Relaxed structures from a DFT study of one In atom on free-standing monolayer 1H-MoS2 with Re in place of one Mo

They can include metastable forms and reference structures, such as a clean host or a free molecule. Learned potentials proposed many of the starting structures, and made any amorphous part.

A slab (InMo26ReS54), relaxed in r2SCAN+rVV10:
82
Lattice="14.2758 8.2421 0 -14.2758 8.2421 0 0 0 17" pbc="T T F"
S 12.248 7.072 6.734
S 7.843 4.529 6.946
S -1.582 4.639 6.944
S 1.58 4.886 6.861
S -9.255 7.168 6.861
S -6.265 7.271 6.941
S -3.162 7.333 6.942
S 6.272 7.302 6.942
S 9.34 7.256 6.931
S -0.032 7.444 6.939
S 3.164 7.424 6.941
S -4.817 10.024 6.942
S 7.933 10.027 6.947
S -1.626 10.1 6.947
S 4.77 10.081 6.942
S -3.322 12.704 6.931
S 6.43 12.736 6.939
S 3.226 12.796 6.944
S 3.104 1.793 6.994
S 0.08 2.067 6.966
S -4.721 4.548 6.951
S 4.714 4.571 6.954
S -12.446 7.279 6.966
S -7.961 10.04 6.954
S 11.089 10.04 6.969
S 1.577 10.123 6.951
S -0.037 12.826 6.969
Re 1.447 0.836 8.507
Mo 4.745 2.74 8.51
Mo -1.636 2.825 8.506
Mo 1.578 3.262 8.509
Mo -6.292 5.444 8.509
Mo 9.401 5.428 8.508
Mo -3.156 5.516 8.508
Mo 6.279 5.473 8.51
Mo -0.01 5.647 8.509
Mo 3.169 5.616 8.51
In 13.607 7.855 8.492
Mo -10.662 7.978 8.509
Mo -7.828 8.179 8.51
Mo -4.74 8.21 8.509
Mo 7.836 8.194 8.508
Mo 10.861 8.17 8.504
Mo -1.613 8.291 8.509
Mo 1.568 8.314 8.509
Mo 4.74 8.275 8.509
Mo -6.397 10.944 8.51
Mo -3.262 10.932 8.508
Mo 6.374 10.943 8.509
Mo -0.03 11.008 8.507
Mo 3.198 10.994 8.508
Mo 9.518 10.955 8.507
Mo -1.77 13.564 8.504
Mo 1.628 13.655 8.506
Mo 4.885 13.653 8.509
S 3.103 1.792 10.024
S 0.077 2.063 10.047
S -12.451 7.279 10.047
S 11.09 10.038 10.042
S -0.038 12.828 10.042
S -4.72 4.546 10.065
S 7.845 4.53 10.072
S -1.582 4.637 10.071
S 4.714 4.571 10.066
S -6.264 7.27 10.078
S -3.161 7.333 10.075
S 6.273 7.303 10.076
S 9.344 7.257 10.082
S -0.032 7.444 10.078
S 3.163 7.425 10.078
S -7.961 10.04 10.066
S -4.816 10.024 10.076
S 7.934 10.027 10.069
S -1.625 10.101 10.069
S 1.577 10.124 10.065
S 4.769 10.082 10.075
S -3.319 12.707 10.082
S 6.43 12.736 10.078
S 3.224 12.797 10.071
S 1.579 4.885 10.157
S -9.256 7.168 10.157
S 12.257 7.077 10.266

A slab (InMo26ReS54), relaxed in r2SCAN+rVV10:
82
Lattice="14.2758 8.2421 0 -14.2758 8.2421 0 0 0 17" pbc="T T F"
In -0.211 16.358 5.809
S -1.914 15.376 7.609
S -3.158 1.857 7.964
S -7.932 4.586 8.01
S -4.756 4.588 7.996
S -1.573 4.581 8.013
S 1.59 4.561 8.034
S 4.755 4.569 8.025
S -9.528 7.334 8.034
S -6.349 7.329 8.012
S -3.171 7.329 8.002
S 0.008 7.318 8.009
S 3.175 7.317 8.012
S 6.338 7.317 8.001
S 9.48 7.317 7.967
S -7.939 10.071 8.025
S -4.767 10.068 8.001
S -1.585 10.064 7.985
S 1.597 10.067 7.996
S 4.763 10.069 8.002
S 7.925 10.075 7.985
S -6.363 12.807 7.993
S -3.196 12.789 7.967
S 0.032 12.818 7.964
S 3.183 12.827 8.014
S 0.004 1.757 8.112
S -12.749 7.362 8.112
S -11.103 10.071 8.058
Mo 7.927 8.244 9.546
Mo 11.12 8.227 9.46
Mo -3.17 10.981 9.546
Mo -0.001 10.991 9.534
Mo 9.52 10.983 9.533
Mo -4.767 13.729 9.525
Mo -1.589 13.755 9.461
Mo -1.591 2.756 9.57
Mo 1.596 2.755 9.619
Mo -9.512 5.494 9.578
Mo -6.339 5.493 9.562
Mo -3.168 5.498 9.558
Mo 0.004 5.495 9.578
Mo 3.175 5.495 9.58
Mo 6.348 5.492 9.566
Mo -11.089 8.243 9.62
Mo -7.926 8.24 9.58
Mo -4.756 8.242 9.563
Mo -1.582 8.243 9.556
Mo 1.59 8.243 9.562
Mo 4.762 8.24 9.563
Mo -9.51 10.991 9.594
Mo -6.343 10.99 9.566
Mo 3.18 10.988 9.558
Mo 6.35 10.988 9.556
Mo 1.594 13.724 9.572
Re -14.18 8.293 9.772
S -1.575 15.572 11.039
S -4.75 4.564 11.106
S -1.596 4.585 11.127
S 4.77 4.59 11.138
S -6.331 7.321 11.125
S -3.167 7.329 11.115
S 0.001 7.336 11.121
S 3.176 7.336 11.125
S 6.358 7.33 11.116
S 9.554 7.333 11.062
S 11.101 10.038 11.075
S -7.913 10.074 11.138
S -4.746 10.079 11.116
S -1.578 10.083 11.103
S 1.58 10.084 11.106
S 4.766 10.072 11.115
S 7.945 10.072 11.103
S -6.329 12.827 11.115
S -3.146 12.845 11.062
S -0.03 12.833 11.075
S 3.175 12.805 11.128
S 6.357 12.812 11.121
S -0.013 1.89 11.19
S 1.592 4.6 11.151
S -9.493 7.317 11.151
S -11.083 10.083 11.171
S 1.634 15.525 11.191
